Relaxed surfaces of Bi2Zr5O13 (P21/c)

Miller indices refer to the conventional cell with roughly a = 5.2 Å, b = 38.4 Å, c = 5.3 Å, beta = 99.0°. A slab's termination, or an adsorbate's site, needn't be the most stable one. Unless it was free, the lattice is the bulk crystal's, which may come from another functional.

A (141) slab (32 Bi, 208 O and 80 Zr atoms), relaxed in PBEsol with the first 148 atoms held:
320
Lattice="7.8952 0 0 -0.4737 40.7339 0 0 0 29.4848" pbc="T T F"
O 5.062 10.855 11.833
O 2.701 12.444 11.949
O 2.745 15.528 11.885
O 1.748 27.051 11.858
Bi 1.389 31.821 11.909
O 4.734 7.562 12.024
O 5.365 36.452 12.036
O 3.834 1.105 12.122
Zr 5.667 2.261 12.216
O 1.799 6.553 12.244
Zr 4.03 17.114 12.186
Zr 7.464 17.576 12.23
O 6.57 26.515 12.239
Bi 5.752 32.303 12.157
O 6.709 23.69 12.348
O 0.697 21.936 12.356
O -0.285 33.596 12.374
O 5.622 38.978 12.401
Zr 2.234 2.647 12.473
O 0.864 19.12 12.525
Bi -0.111 28.192 12.505
O 4.064 3.799 12.551
Bi 3.422 28.723 12.616
O 7.661 13.088 12.757
Zr 1.563 14.137 12.832
O 2.493 38.393 12.775
O 7.095 8.868 12.935
O 5.631 18.533 12.886
O 2.644 35.526 12.925
Zr 6.097 14.518 13.007
O 3.569 23.908 13.005
O 4.537 33.772 13.007
Zr 3.804 39.948 13.048
Zr 7.21 40.381 13.116
O 0.948 4.069 13.239
O 6.951 5.822 13.157
O 0.023 15.687 13.159
Zr 5.39 25.077 13.157
O 4.392 30.727 13.229
O 5.857 21.062 13.278
Zr 2.03 25.458 13.332
O 1.099 1.202 13.389
O 3.827 26.507 13.407
Bi 0.171 10.872 13.548
O 2.728 20.475 13.638
O 7.424 35.796 13.613
Bi 3.703 11.403 13.659
Zr 1.358 36.948 13.691
O 5.866 0.617 13.762
O 3.877 5.999 13.79
O 4.778 15.905 13.816
O 2.896 17.659 13.808
O 4.918 13.079 13.925
Zr 4.024 22.019 13.933
O 1.794 33.042 13.919
Zr 5.82 37.333 13.947
Bi 5.736 7.292 14.007
Zr 7.457 22.48 13.977
O -0.242 38.49 14.041
O 6.122 3.142 14.128
O 6.753 32.033 14.14
O 0.891 27.151 14.215
Bi 2.204 7.774 14.255
O 1.844 12.544 14.305
O 0.848 24.067 14.279
O 6.425 28.74 14.331
O 2.982 2.559 14.501
O 7.662 17.878 14.467
Zr -0.003 33.904 14.522
Zr 1.584 19.038 14.577
O 5.628 23.423 14.643
Zr 3.357 34.31 14.626
Zr 4.301 4.146 14.747
O 2.031 15.032 14.73
O 4.525 38.718 14.692
O 2.66 40.472 14.682
Zr 6.074 19.418 14.797
Zr 7.662 4.552 14.851
O -0.003 20.578 14.907
O 4.676 35.896 14.873
O 1.233 9.716 15.043
O 6.811 14.389 15.094
O 5.814 25.912 15.068
Bi 5.455 30.681 15.118
O 0.905 6.423 15.233
O 6.767 11.305 15.159
O 1.536 35.313 15.245
O -0.468 40.7 15.332
Zr 1.838 1.122 15.426
Zr 0.201 15.975 15.396
Zr 3.634 16.437 15.44
O 2.741 25.376 15.448
Bi 1.922 31.164 15.367
O 5.865 5.414 15.454
O 4.763 20.797 15.565
O 2.88 22.551 15.558
O 3.781 32.457 15.584
O 1.793 37.838 15.611
Zr 6.3 1.508 15.683
O 4.93 17.981 15.735
Bi 3.955 27.053 15.714
O 0.234 2.66 15.76
Bi 7.488 27.584 15.826
O 3.832 11.949 15.966
Zr 5.629 12.998 16.041
O 6.559 37.254 15.985
O 3.266 7.729 16.145
O 1.801 17.394 16.096
O 6.71 34.387 16.135
Zr 2.268 13.379 16.217
O -0.26 22.769 16.215
O 0.708 32.633 16.217
Zr -0.025 38.809 16.257
Zr 3.38 39.242 16.326
O 5.014 2.93 16.449
O 3.121 4.683 16.367
O 4.089 14.548 16.369
Zr 1.561 23.938 16.366
O 0.563 29.588 16.439
O 2.028 19.923 16.487
Zr 6.096 24.319 16.542
O 5.165 0.063 16.599
O -0.003 25.368 16.617
Bi 4.237 9.733 16.757
O 6.794 19.336 16.848
O 3.595 34.657 16.823
Bi 7.769 10.264 16.869
Zr 5.424 35.808 16.9
O 0.048 4.86 17
O 0.949 14.765 17.026
O 6.962 16.52 17.018
O 1.563 40.212 16.972
O 1.088 11.94 17.135
Zr 0.195 20.88 17.143
O 5.86 31.903 17.129
Bi 1.907 6.152 17.217
Zr 3.628 21.341 17.187
Zr 1.991 36.194 17.157
O 2.293 2.003 17.338
O 2.924 30.894 17.35
O 3.824 37.35 17.251
O 4.957 26.012 17.424
Bi 6.27 6.635 17.465
O 5.91 11.404 17.515
O 4.914 22.928 17.489
O 2.596 27.601 17.541
O 7.048 1.42 17.71
O 3.833 16.738 17.677
O 1.571 35.631 7.261
O 6.545 34.636 7.621
Zr -0.094 36.093 8.257
O 4.451 37.831 8.314
O 1.861 17.162 8.427
Zr 2.991 36.589 8.427
O 2.97 2.203 8.464
O 5.455 27.698 8.537
O 6.443 16.84 8.554
Bi 7.022 29.196 8.6
Bi 5.354 33.346 8.676
O 6.821 13.994 8.78
O 7.721 2.074 8.873
O 2.129 27.655 8.896
O 1.283 37.574 8.938
Bi 1.655 33.266 8.965
O 3.74 14.511 9.07
Zr 0.047 17.967 9.142
O 3.648 34.727 9.053
Zr 1.465 3.207 9.228
O 0.034 4.724 9.219
O 4.677 19.966 9.214
Bi 3.598 29.132 9.239
Zr 3.266 18.674 9.305
O 2.681 24.855 9.31
O 5.674 30.583 9.258
O 1.516 40.248 9.306
O 6.215 39.657 9.428
Zr 6.172 3.731 9.469
Zr 5.542 15.319 9.561
O 1.52 19.56 9.68
O 7.45 25.129 9.738
Zr 2.242 15.582 9.808
O 0.563 34.888 9.762
O 6.614 36.753 9.795
Zr 0.129 0.261 9.88
Zr 3.462 0.847 9.939
O 2.974 6.908 9.919
O 4.844 5.028 10
O 2.967 9.999 9.97
Zr 1.389 26.173 9.964
O 0.415 31.899 9.966
O 5.124 2.096 10.116
O 3.902 16.885 10.06
O 1.723 22.296 10.144
Zr 5.89 26.473 10.185
O 7.544 27.847 10.192
Bi 3.913 11.845 10.306
Bi 7.412 12.732 10.317
O 6.508 21.756 10.342
Zr 5.203 38.184 10.256
O 3.313 36.902 10.478
O 7.521 7.131 10.625
O 1.085 14.084 10.629
O 0.619 16.818 10.63
O 6.845 18.836 10.609
O 5.675 34.162 10.592
O 1.734 1.723 10.673
Bi 1.772 8.36 10.653
Zr -0.087 23.143 10.738
Zr 1.751 38.54 10.72
Zr 3.177 23.62 10.821
O 3.596 39.64 10.754
O 2.053 4.253 10.911
O 4.547 28.116 10.928
O 2.702 33.214 10.892
Bi 6.088 8.828 11.038
O 4.777 25.037 11
O 5.656 13.691 11.107
Zr 5.447 20.271 11.148
O 2.522 29.976 11.073
O 6.848 3.697 11.343
O 3.529 19.035 11.331
Zr 3.824 35.074 11.376
O 7.029 0.909 11.539
Zr 0.239 5.423 11.493
Zr 3.648 5.725 11.492
O 5.878 16.163 11.519
Zr 1.965 20.591 11.538
O 1.507 24.56 11.548
Zr 7.209 35.512 11.477
O 0.37 39.759 11.5
O 3.822 21.715 11.616
O 0.665 36.981 11.671
Zr 5.654 17.855 17.696
O 1.815 22.287 17.85
O 0.633 37.548 17.834
Zr 0.452 2.943 17.901
O 6.145 13.933 17.874
Zr 2.287 18.343 17.934
Zr 4.011 32.729 17.885
Zr 7.421 33.028 17.885
O 6.798 39.405 17.867
Zr 3.834 3.385 18.01
O 0.812 34.757 18.03
O 4.116 19.405 18.072
O 5.164 8.491 18.288
O 2.031 24.762 18.259
Bi 1.575 29.62 18.336
O 3.072 10.241 18.437
O 2.942 13.275 18.374
O 4.952 5.261 18.477
O 5.605 34.203 18.463
O 3.584 39.546 18.62
Zr 7.666 15.197 18.673
O 0.895 19.644 18.708
O 6.616 24.314 18.727
Bi 5.883 30.09 18.728
O 0.142 31.324 18.747
O 5.924 36.732 18.701
Zr 5.438 40.645 18.659
O 1.989 4.322 18.783
Zr 4.242 14.834 18.811
O 1.128 16.836 18.819
O 7.077 21.549 18.757
O 4.355 1.54 18.88
Zr 2.46 0.278 19.118
Bi 0.259 25.678 19.083
Bi 3.745 26.596 19.068
O 0.11 10.509 19.173
Zr 1.776 11.873 19.189
O 5.879 16.288 19.283
O 2.535 36.361 19.258
O 7.215 6.601 19.427
Zr 6.283 12.261 19.394
O 3.811 21.504 19.356
O 4.67 28.464 19.393
O 2.818 33.43 19.377
Zr 4.196 37.609 19.434
O 6.189 18.829 19.531
Zr 5.497 22.759 19.55
O 4.685 31.548 19.456
Zr -0.367 38.194 19.493
O 1.077 1.744 19.602
O 7.063 3.56 19.572
O 0.247 13.217 19.566
Zr 2.217 23.134 19.804
Zr 1.486 34.725 19.905
O 0.955 39.548 19.937
O 1.981 7.657 20.132
Bi 4.084 9.265 20.13
O 2.819 18.474 20.077
Zr 6.192 35.248 20.147
O 5.668 38.944 20.071
O 5.138 13.626 20.158
O -0.271 33.731 20.154
O 4.034 3.713 20.277
O 3.136 15.557 20.329
Zr 4.473 19.687 20.253
Zr -0.075 20.379 20.344
O 4.014 23.914 20.28
O 6.397 0.896 20.43
Bi 5.995 5.179 20.413
O 5.471 10.782 20.446
O -0.063 36.381 20.5
O 0.912 24.433 20.605
Bi 2.324 5.19 20.688
Bi 0.611 9.087 20.713
Zr 1.751 16.867 20.701
O 2.18 10.589 20.824
O 1.334 21.613 20.833
Zr 4.68 1.869 20.932
O 0.011 15.792 20.859
O 5.886 21.159 20.929
O 4.688 36.253 20.91
Zr 6.473 17.368 20.963
O 3.217 0.626 21.051
Zr 7.755 2.406 21.107
O 0.218 18.474 21.323
O 0.999 3.973 21.699
O 4.984 18.35 21.753
O 6.081 2.844 22.104

A (10-1) slab (24 Bi, 156 O and 60 Zr atoms), relaxed in PBEsol with the first 94 atoms held:
240
Lattice="6.8159 0 0 0 38.3881 0 0 0 26.7403" pbc="T T F"
O 6.695 10.349 11.155
O 1.163 1.772 11.334
O 1.101 13.145 11.343
O 1.168 18.369 11.333
O 1.166 23.618 11.349
O 0.076 26.503 11.268
O 1.175 34.965 11.35
O 0.058 4.424 11.446
O 0.049 15.771 11.445
O 1.148 7.309 11.528
O 0.061 20.966 11.461
O 0.123 32.339 11.453
O 0.056 37.563 11.463
O 1.345 29.543 11.64
Zr 4.84 5.001 12.09
Zr 4.9 16.366 12.126
Zr 4.906 21.572 12.132
Zr 4.893 32.97 12.093
Zr 4.887 38.173 12.114
Bi 4.864 10.938 12.155
O 2.883 15.346 12.233
Bi 4.898 26.912 12.2
O 2.879 3.939 12.259
O 2.893 20.54 12.26
O 2.903 25.626 12.26
O 2.963 31.961 12.308
O 2.899 37.131 12.262
O 3.368 1.257 12.505
O 3.304 6.427 12.46
O 3.364 12.762 12.508
O 3.374 17.848 12.507
O 3.384 23.042 12.534
O 3.388 34.449 12.509
Bi 1.369 11.476 12.567
Zr 1.361 16.816 12.636
Zr 1.367 22.022 12.642
Bi 1.404 27.45 12.613
Zr 1.38 0.216 12.653
Zr 1.374 5.418 12.675
Zr 1.427 33.387 12.678
O 4.923 8.845 13.128
O 5.119 31.079 13.24
O 6.211 0.825 13.305
O 6.145 6.049 13.315
O 6.206 17.422 13.306
O 6.218 22.617 13.322
O 6.209 33.964 13.321
O 5.092 3.423 13.418
O 5.101 14.77 13.419
O 5.099 20.019 13.435
O 5.166 25.243 13.425
O 5.104 36.616 13.434
O 6.191 11.885 13.5
O 6.388 28.039 13.612
Zr 3.127 2.828 14.098
Bi 3.091 8.256 14.127
Zr 3.068 14.193 14.062
Zr 3.115 19.41 14.087
Zr 3.121 24.612 14.066
Zr 3.133 36.01 14.105
O 1.111 3.848 14.206
O 1.107 15.255 14.232
O 1.127 20.452 14.235
Bi 3.126 30.67 14.173
O 1.131 31.956 14.232
O 1.121 37.042 14.233
O 1.19 25.621 14.28
O 1.532 12.767 14.433
O 1.601 1.346 14.48
O 1.591 6.432 14.48
Bi 6.412 7.718 14.54
O 1.595 17.937 14.478
O 1.615 23.133 14.481
O 1.611 34.54 14.507
Zr 6.405 2.378 14.608
Zr 6.417 13.776 14.647
Zr 6.423 18.979 14.626
Bi 6.447 30.132 14.586
Zr 6.41 35.56 14.615
Zr 6.47 24.195 14.651
O 3.15 10.349 15.101
O 3.346 26.503 15.213
O 4.433 1.772 15.279
O 4.372 13.145 15.288
O 4.439 18.369 15.278
O 4.437 23.618 15.294
O 4.445 34.965 15.295
O 3.329 4.424 15.392
O 3.32 15.771 15.39
O 3.332 20.966 15.407
O 3.393 32.339 15.398
O 3.326 37.563 15.408
O 4.419 7.309 15.473
O 4.615 29.543 15.585
O 3.294 4.832 7.36
O 3.431 16.341 7.418
O 3.473 21.611 7.437
O 3.413 38.198 7.438
O 3.425 32.896 7.467
Bi 1.905 11.798 7.766
O 5.271 7.091 8.092
O 6.497 25.698 8.239
Bi 1.391 27.094 8.346
O 6.514 31.876 8.34
O 6.538 4.297 8.412
Zr 1.675 5.013 8.42
O 0.895 10.121 8.383
O 6.459 15.38 8.357
Zr 1.645 16.427 8.403
O 6.476 20.604 8.364
Zr 1.671 21.639 8.408
O 6.475 37.174 8.379
Zr 1.641 38.256 8.419
O 6.796 1.268 8.522
O 0.145 12.709 8.508
Bi 4.811 27.032 8.455
Zr 1.657 32.938 8.451
Zr 4.775 5.301 8.648
O 0.031 17.819 8.551
O 0.072 23.043 8.588
O 0.067 34.34 8.585
O 1.356 7.022 8.747
Zr 4.938 16.682 8.741
Zr 4.948 0.083 8.762
Zr 4.961 21.9 8.776
Zr 4.987 33.205 8.759
O 6.443 28.292 8.915
Bi 5.881 11 9.164
O 1.868 3.248 9.403
O 1.879 14.729 9.441
O 1.888 19.954 9.434
O 1.9 31.07 9.37
O 1.881 36.531 9.42
O 3.026 12.058 9.455
O 1.919 25.32 9.464
O 2.895 17.319 9.627
O 3.02 28.1 9.587
O 2.905 0.659 9.701
Bi 6.532 7.876 9.711
O 2.879 22.53 9.667
O 2.85 33.83 9.708
O 2.995 5.527 9.905
Zr 6.68 19.354 10.036
Zr 6.724 24.567 10.01
Zr 6.691 2.779 10.058
Zr 6.654 14.216 10.088
Zr 6.688 35.93 10.051
O 4.658 15.23 10.234
O 4.676 20.446 10.239
O 4.723 25.676 10.163
Bi 6.68 30.584 10.168
O 4.655 31.906 10.25
O 4.679 36.996 10.248
O 4.739 3.717 10.27
O 5.154 1.282 10.529
Bi 3.002 7.515 10.511
O 5.125 17.938 10.505
O 5.138 23.187 10.509
O 5.126 34.505 10.519
O 5.254 6.387 10.561
O 5.243 12.745 10.555
Zr 3.166 2.386 10.735
Zr 3.199 13.692 10.686
Bi 3.179 30.057 10.706
Zr 3.135 35.561 10.728
Zr 3.156 18.986 10.756
Zr 3.167 24.239 10.752
Zr 1.327 5.045 15.988
Bi 1.315 10.863 16.034
Zr 1.36 16.367 16.012
Zr 1.328 21.58 16.006
Zr 1.339 38.18 15.985
Zr 1.296 32.886 16.054
O 6.173 3.993 16.232
O 6.185 15.311 16.221
O 6.157 20.476 16.211
O 6.057 25.581 16.18
Bi 1.493 26.709 16.23
O 6.067 31.939 16.185
O 6.186 37.132 16.235
O 6.635 1.252 16.501
O 6.656 12.711 16.49
O 6.631 17.802 16.492
O 6.572 22.911 16.47
O 6.652 34.424 16.506
O 6.587 6.482 16.578
Bi 4.631 11.389 16.572
Zr 4.63 0.16 16.704
Zr 4.587 5.373 16.73
Zr 4.622 16.736 16.689
Zr 4.619 21.973 16.683
Zr 4.656 33.41 16.653
O 1.499 24.721 16.835
O 1.645 14.636 17.032
O 1.589 19.853 17.04
Bi 4.779 27.07 17.029
O 1.616 3.336 17.073
O 1.6 36.513 17.113
O 1.475 8.906 17.153
O 2.606 0.76 17.306
O 2.576 6.126 17.276
O 2.614 17.337 17.32
O 2.627 22.442 17.337
O 1.468 31.252 17.285
O 2.616 33.923 17.299
O 2.595 11.875 17.37
Bi 5.429 30.195 17.576
O 4.867 9.098 17.826
Zr 6.35 2.706 17.965
Zr 6.323 14.011 17.981
Zr 6.362 19.277 17.978
O 3.139 26.216 17.993
Zr 6.373 35.876 18
Zr 6.536 24.495 18.092
O 4.423 3.849 18.152
O 4.427 15.146 18.156
O 4.514 20.462 18.219
O 4.35 31.903 18.233
O 4.464 37.013 18.19
Zr 2.823 2.444 18.332
Bi 6.499 7.838 18.285
Zr 2.837 13.744 18.29
Zr 2.854 19.062 18.321
O 4.772 23.491 18.328
Zr 2.82 24.207 18.32
Zr 2.85 35.621 18.338
O 4.834 1.41 18.376
Bi 3.103 7.9 18.394
O 4.797 12.682 18.401
O 4.835 17.98 18.361
O 3.6 29.315 18.357
O 4.851 34.574 18.384
O 4.814 6.504 18.502
O 6.039 26.285 18.648
Bi 2.589 30.992 18.974
O 1.021 2.417 19.303
O 1.069 13.701 19.273
O 1.081 19.003 19.302
O 1.064 35.535 19.322
O 1.201 24.026 19.38

A (111) slab (32 Bi, 208 O and 80 Zr atoms), relaxed in PBEsol with the first 114 atoms held:
320
Lattice="7.8952 0 0 3.8292 38.5389 0 0 0 28.3891" pbc="T T F"
O 5.062 10.6 11.827
O 7.918 15.61 11.904
O 8.742 35.305 11.906
Zr 1.563 14.027 11.974
Zr 6.097 14.439 12.049
O 2.896 17.681 12.04
Zr 4.063 33.288 12.065
Zr 7.423 33.708 12.064
O 5.859 37.37 12.136
O 7.661 12.992 12.163
O 10.819 31.382 12.162
O 4.929 1.943 12.353
Zr 9.48 19.209 12.439
O 7.892 20.782 12.374
O 5.602 34.834 12.413
Zr 3.617 0.369 12.477
O 4.778 15.984 12.485
O 2.88 22.855 12.511
Zr 4.041 38.471 12.519
O 2.056 4.006 12.584
O 7.662 18.058 12.623
Zr 6.074 19.631 12.557
O 10.625 36.897 12.644
O 4.734 7.458 12.834
O 7.893 25.847 12.833
O 1.8 1.47 12.861
Zr 8.13 5.132 12.933
Zr 3.596 5.552 12.932
Zr 9.457 24.4 12.948
O 4.763 21.159 12.957
Zr 6.096 24.813 13.022
O 6.811 3.535 13.09
O 7.635 23.23 13.093
O 10.491 28.24 13.17
O 1.799 6.537 13.3
O 4.918 13.276 13.297
O 7.095 8.951 13.39
Bi 9.521 30.317 13.447
Bi 8.066 11.045 13.483
Bi 3.703 11.587 13.458
O 4.957 26.673 13.454
O 7.847 32.153 13.454
O 10.776 34.159 13.505
O 2.031 15.369 13.589
Bi 5.988 30.847 13.567
O 1.844 12.852 13.799
O 4.93 18.474 13.825
O 7.89 37.307 13.846
Zr 3.634 16.906 13.925
Zr 9.49 35.727 13.891
O 6.963 0.848 13.971
Zr 8.096 16.448 13.998
O 4.774 32.481 14.023
Zr 6.057 36.165 14.044
O 6.811 14.836 14.102
O 9.923 20.543 14.068
O 7.661 34.592 14.104
Zr 5.667 2.374 14.345
O 4.064 3.947 14.285
O 1.801 17.996 14.321
O 4.914 23.703 14.287
O 6.951 6.058 14.366
Zr 3.628 22.091 14.391
O 4.761 37.691 14.418
O 3.834 1.231 14.543
Zr 2.234 2.812 14.498
Zr 8.09 21.633 14.464
O 6.794 20.065 14.564
O 9.88 25.687 14.59
Bi 5.736 7.692 14.822
O 9.694 23.17 14.8
O 0.948 4.38 14.884
O 3.877 6.386 14.935
Bi 2.204 8.222 14.942
O 6.767 11.866 14.935
Bi 8.021 26.952 14.931
Bi 3.658 27.494 14.906
O 4.629 29.588 14.999
O 6.807 25.263 15.092
O 9.926 32.002 15.089
O 1.233 10.299 15.22
O 4.089 15.309 15.296
O 4.913 35.004 15.299
Zr 5.629 13.726 15.367
Zr 2.268 14.138 15.441
O 6.962 17.38 15.432
Zr 8.129 32.987 15.457
Zr 3.594 33.407 15.456
O 9.925 37.069 15.528
O 3.832 12.691 15.556
O 6.99 31.081 15.555
O 1.099 1.642 15.745
Zr 5.65 18.908 15.832
O 4.063 20.481 15.766
O 9.668 34.533 15.805
Zr 7.683 0.068 15.87
O 8.845 15.683 15.878
Zr 2.245 19.33 15.95
O 6.946 22.554 15.904
Zr 8.107 38.17 15.912
O 6.122 3.705 15.976
O 3.833 17.757 16.015
O 6.796 36.596 16.036
O 0.905 7.157 16.227
O 4.064 25.546 16.226
O 5.866 1.169 16.253
Zr 4.301 4.831 16.325
Zr 7.662 5.251 16.324
O 8.829 20.858 16.35
Zr 5.627 24.099 16.34
Zr 10.162 24.512 16.415
O 2.982 3.234 16.483
O 3.806 22.929 16.485
O 6.662 27.939 16.562
O 6.807 1.688 7.363
O 3.845 4.299 7.516
O 6.757 6.503 7.5
O 9.749 21.105 7.478
O 4.676 23.963 7.494
O 6.457 20.802 7.702
O 3.659 1.645 7.756
O 9.648 26.578 7.769
Bi 3.627 27.595 7.799
Zr 5.306 2.822 7.856
Zr 3.252 22.759 7.949
Zr 2.114 3.319 7.984
Bi 5.449 7.978 7.963
Bi 1.887 8.887 8.025
O 6.816 13.286 8.002
Zr 7.933 22.038 7.964
O 9.676 32.789 8.016
O 0.81 4.764 8.093
O 3.634 6.951 8.055
O 9.411 23.774 8.071
Bi 7.703 27.651 8.103
O 8.679 10.647 8.247
O 6.328 26.139 8.186
O 3.612 13.364 8.346
O 6.67 31.974 8.442
O 4.631 35.261 8.478
O 3.909 15.966 8.637
O 6.721 18.089 8.687
Zr 5.298 14.328 8.76
O 9.63 37.831 8.823
Zr 2.203 14.865 8.89
Zr 7.983 33.462 8.865
Zr 11.068 34.065 8.883
O 1.061 1.929 9.005
O 8.629 16.16 8.975
Zr 5.569 19.568 9.094
O 3.919 21.22 9.1
O 3.395 29.2 9.103
O 9.362 35.117 9.139
O 6.462 37.264 9.113
Zr 3.945 0.138 9.21
Zr 7.26 0.727 9.157
O 5.875 4.314 9.212
O 3.726 18.58 9.174
O 6.86 23.288 9.158
Zr 7.52 5.8 9.325
O 8.614 7.664 9.318
Zr 2.199 19.921 9.28
Zr 5.438 24.727 9.319
O 3.774 26.196 9.343
Zr 4.051 5.471 9.439
Bi 7.59 11.984 9.474
O 5.551 1.814 9.629
Zr 9.792 25.179 9.607
O 8.517 21.34 9.7
O 6.633 28.805 9.689
O 2.777 3.805 9.799
O 5.625 6.924 9.817
O 2.996 9.301 9.77
O 3.517 23.653 9.801
Bi 5.541 30.878 9.778
O 9.071 13.408 9.893
O 8.55 26.887 9.993
O 3.751 32.439 10.01
Bi 3.976 11.421 10.057
Bi 9.871 30.907 10.116
O 6.781 34.515 10.144
O 5.926 15.706 10.225
Zr 7.551 17.173 10.303
Zr 5.413 36.037 10.265
O 5.392 13.224 10.446
O 8.907 18.719 10.382
O 3.821 37.606 10.389
Zr 4.138 16.882 10.577
O 8.572 32.68 10.605
Zr 9.861 36.501 10.624
O 2.949 1.184 10.652
O 5.912 20.876 10.711
O 2.789 15.202 10.776
O 3.53 34.887 10.797
O 7.918 4.19 10.864
O 2.894 6.335 10.927
O 8.768 23.989 10.914
Zr 1.555 2.613 11.037
O 5.645 18.324 10.971
Zr 4.084 22.001 11.133
Zr 7.437 22.426 11.101
O 5.786 25.976 11.125
O 8.524 37.935 11.076
O 7.612 1.524 11.164
Zr 6.039 3.204 11.179
O 2.729 20.435 11.198
Bi 1.639 7.942 11.317
O 5.637 23.475 11.408
O 4.805 4.778 11.484
O 7.736 6.634 11.461
Bi 3.93 27.298 11.537
Bi 7.371 27.763 11.487
Bi 6.023 8.575 11.559
O 2.737 12.162 11.583
O 2.66 25.641 11.627
O 8.581 29.78 11.573
O 5.865 32.214 11.595
O 5.859 6.325 16.794
O 3.143 8.759 16.816
O 9.065 12.898 16.762
O 8.988 26.377 16.807
Bi 5.701 29.964 16.831
Bi 4.353 10.776 16.902
Bi 7.794 11.241 16.852
O 3.989 31.904 16.928
O 6.919 33.761 16.905
O 6.087 15.064 16.981
Bi 10.085 30.596 17.072
O 8.995 18.104 17.192
Zr 5.686 35.335 17.21
O 4.113 37.015 17.225
O 3.2 0.604 17.314
O 5.938 12.563 17.264
Zr 4.287 16.113 17.288
Zr 7.64 16.538 17.256
O 6.08 20.215 17.418
Zr 10.169 35.926 17.352
O 2.957 14.549 17.476
O 8.83 32.204 17.462
O 3.807 34.349 17.525
O 8.194 3.652 17.592
O 8.936 23.337 17.613
O 5.812 17.663 17.678
O 8.775 37.355 17.737
Zr 1.864 2.038 17.766
O 3.152 5.859 17.784
Zr 7.586 21.657 17.812
O 6.332 25.315 17.943
O 7.904 0.933 18
O 2.818 19.82 18.007
Zr 6.311 2.502 18.124
Zr 4.174 21.366 18.087
O 4.944 4.024 18.245
O 5.799 22.833 18.164
Bi 1.854 7.632 18.274
Bi 7.748 27.118 18.332
O 7.973 6.1 18.379
O 3.174 11.652 18.396
O 2.654 25.131 18.496
Bi 6.183 7.66 18.611
O 8.208 14.885 18.588
O 8.729 29.238 18.619
O 6.1 31.615 18.572
O 8.948 34.734 18.59
O 5.092 9.733 18.7
O 3.207 17.199 18.69
Zr 1.932 13.36 18.782
O 6.173 36.725 18.76
Bi 4.135 26.555 18.915
Zr 7.673 33.067 18.95
O 7.95 12.343 19.046
Zr 6.286 13.812 19.07
Zr 9.525 18.618 19.11
O 3.11 30.875 19.071
Zr 4.204 32.739 19.064
O 2.363 3.422 19.25
O 4.864 15.251 19.231
O 7.998 19.959 19.215
O 5.85 34.225 19.178
Zr 4.465 37.812 19.233
Zr 7.779 38.401 19.179
O 5.263 1.275 19.276
O 8.329 9.339 19.286
O 7.806 17.319 19.289
Zr 6.156 18.971 19.295
O 3.095 22.379 19.414
O 10.664 36.61 19.384
Zr 0.657 4.474 19.506
Zr 3.742 5.077 19.524
Zr 9.521 23.674 19.499
O 2.094 0.708 19.566
Zr 6.426 24.211 19.629
O 5.004 20.45 19.702
O 7.816 22.573 19.752
O 7.093 3.278 19.911
O 5.055 6.565 19.947
O 8.112 25.175 20.043
O 3.045 27.891 20.142
O 5.396 12.4 20.203
Bi 4.021 10.888 20.286
O 2.313 14.765 20.319
O 8.09 31.588 20.334
O 10.914 33.775 20.296
O 2.049 5.75 20.373
Zr 8.473 15.78 20.44
Zr 3.791 16.501 20.425
O 4.908 25.253 20.388
Bi 9.838 29.652 20.364
Bi 6.275 30.561 20.426
Zr 9.611 35.22 20.405
Zr 6.418 35.717 20.533
Bi 8.098 10.944 20.59
O 2.076 11.961 20.62
O 8.065 36.894 20.633
O 5.268 17.737 20.687
O 7.049 14.576 20.895
O 1.975 17.434 20.911
O 4.968 32.036 20.889
O 7.879 34.24 20.873
O 4.917 36.851 21.026
